Relaxed structures: Ba on Si(001)

The contact is strained to fit the semiconductor's face, in one or more orientations, and the learned potential PET-MAD chose the terminations. DFT then relaxed each cell, with the semiconductor's middle held.

A periodic cell with two interfaces (Ba23Si161), relaxed in r2SCAN:
184
Lattice="7.6929 7.6929 0 -7.6929 7.6929 0 7.702 -1.4491 38.0293" pbc="T T T"
Si 0 1.923 0.68
Si -3.846 5.77 0.68
Si 0 5.77 0.68
Si 3.846 5.77 0.68
Si -3.846 9.616 0.68
Si 0 9.616 0.68
Si 3.846 9.616 0.68
Si 0 13.462 0.68
Si 1.923 1.923 2.04
Si -1.923 5.77 2.04
Si 1.923 5.77 2.04
Si 5.77 5.77 2.04
Si -1.923 9.616 2.04
Si 1.923 9.616 2.04
Si 5.77 9.616 2.04
Si 1.923 13.462 2.04
Si -1.923 3.846 3.4
Si 1.923 3.846 3.4
Si -5.77 7.693 3.4
Si -1.923 7.693 3.4
Si 1.923 7.693 3.4
Si 5.77 7.693 3.4
Si -1.923 11.539 3.4
Si 1.923 11.539 3.4
Si 0 3.846 4.76
Si 3.846 3.846 4.76
Si -3.846 7.693 4.76
Si 0 7.693 4.76
Si 3.846 7.693 4.76
Si 7.693 7.693 4.76
Si 0 11.539 4.76
Si 3.846 11.539 4.76
Si -0.001 1.9 6.126
Si -3.846 5.79 6.122
Si -0.002 5.791 6.124
Si 3.84 5.792 6.124
Si -3.85 9.594 6.124
Si -0.005 9.594 6.124
Si 3.846 9.593 6.125
Si -0.003 13.485 6.124
Si 1.921 1.863 7.489
Si -1.925 5.818 7.485
Si 1.919 5.808 7.49
Si 5.764 5.809 7.482
Si -1.928 9.555 7.486
Si 1.92 9.562 7.485
Si 5.767 9.562 7.487
Si 1.922 13.507 7.482
Si -1.922 3.844 8.729
Si 1.919 3.834 8.736
Si 5.758 3.838 8.727
Si 1.919 11.535 8.729
Si 1.91 -0.011 8.959
Si -1.924 7.684 8.964
Si 1.927 7.686 8.955
Si 5.758 7.683 8.952
Si -0.004 3.835 10.041
Si 3.841 3.834 10.042
Si -0.01 11.528 10.025
Si 3.846 11.526 10.028
Si -3.855 7.682 10.359
Si 0.003 7.671 10.362
Si 3.842 7.675 10.369
Si 7.678 7.678 10.36
Si -0.016 9.773 11.546
Si 0 2.083 11.566
Si 3.838 2.085 11.575
Si -0.009 5.577 11.583
Si 3.841 5.578 11.582
Si 7.684 5.577 11.562
Si 3.841 9.778 11.559
Si 3.841 13.274 11.558
Si 1.915 2.573 12.928
Si -1.941 5.076 12.915
Si 1.918 5.073 12.93
Si 5.768 5.077 12.916
Si -1.918 10.281 12.908
Si 1.904 10.291 12.865
Si 5.761 10.278 12.902
Si 1.918 12.774 12.903
Ba -3.829 7.65 14.118
Ba 7.67 7.671 14.102
Ba 0.065 7.733 14.196
Ba 3.776 7.699 14.17
Ba -0.063 3.829 15.415
Ba 3.9 3.795 15.411
Ba 3.778 11.389 15.426
Ba 0.037 11.522 15.461
Si 1.961 8.508 16.939
Ba 5.118 8.111 18.107
Ba -1.162 8.152 18.139
Ba 9.664 7.857 18.377
Ba 1.956 5.875 19.022
Ba 1.96 10.772 19.312
Ba 5.917 11.986 19.84
Ba 5.68 4.279 19.855
Ba 3.882 0.432 22.587
Ba 7.672 8.204 22.589
Ba -0.017 8.184 22.665
Ba 3.886 8.159 22.66
Ba 3.838 4.333 23.91
Ba 7.741 4.339 23.89
Ba 0.036 4.355 23.917
Ba 3.846 11.999 23.898
Si 5.775 1.738 25.124
Si -1.921 6.923 25.133
Si 1.938 6.925 25.135
Si 5.799 6.924 25.13
Si 9.628 6.931 25.107
Si 1.939 9.428 25.132
Si 5.791 9.433 25.131
Si 9.633 9.429 25.104
Si 3.856 2.231 26.463
Si 7.704 2.23 26.462
Si 0.01 6.429 26.47
Si 3.867 6.428 26.464
Si 7.718 6.43 26.464
Si 11.544 6.43 26.461
Si 3.861 9.924 26.469
Si 7.716 9.927 26.46
Si 3.862 4.327 27.668
Si 7.713 4.33 27.664
Si 3.857 12.026 27.666
Si 7.702 12.022 27.67
Si 0.01 8.178 27.997
Si 3.862 8.174 27.996
Si 7.711 8.179 27.993
Si 11.548 8.176 27.995
Si 1.936 4.33 29.071
Si 5.789 4.327 29.069
Si 9.631 4.321 29.076
Si 5.778 12.017 29.074
Si 5.778 0.482 29.298
Si 1.936 8.172 29.297
Si 5.787 8.172 29.296
Si 9.629 8.175 29.303
Si 9.627 2.449 30.547
Si 5.779 2.455 30.543
Si 1.934 6.201 30.545
Si 5.783 6.199 30.543
Si 9.628 6.198 30.544
Si 13.472 6.2 30.541
Si 5.783 10.143 30.545
Si 9.628 10.149 30.543
Si 3.857 2.42 31.906
Si 7.701 2.419 31.905
Si 0.009 6.222 31.905
Si 3.858 6.222 31.905
Si 7.705 6.222 31.906
Si 11.551 6.222 31.905
Si 3.86 10.112 31.906
Si 7.706 10.113 31.906
Si 7.702 0.474 33.27
Si 3.856 4.321 33.27
Si 7.702 4.321 33.27
Si 11.548 4.321 33.27
Si 3.856 8.167 33.27
Si 7.702 8.167 33.27
Si 11.548 8.167 33.27
Si 7.702 12.013 33.27
Si 5.779 0.474 34.63
Si 1.932 4.321 34.63
Si 5.779 4.321 34.63
Si 9.625 4.321 34.63
Si 1.932 8.167 34.63
Si 5.779 8.167 34.63
Si 9.625 8.167 34.63
Si 5.779 12.013 34.63
Si 5.779 2.397 35.989
Si 9.625 2.397 35.989
Si 1.932 6.244 35.989
Si 5.779 6.244 35.989
Si 9.625 6.244 35.989
Si 13.472 6.244 35.989
Si 5.779 10.09 35.989
Si 9.625 10.09 35.989
Si 3.856 2.397 37.349
Si 7.702 2.397 37.349
Si 0.009 6.244 37.349
Si 3.856 6.244 37.349
Si 7.702 6.244 37.349
Si 11.548 6.244 37.349
Si 3.856 10.09 37.349
Si 7.702 10.09 37.349
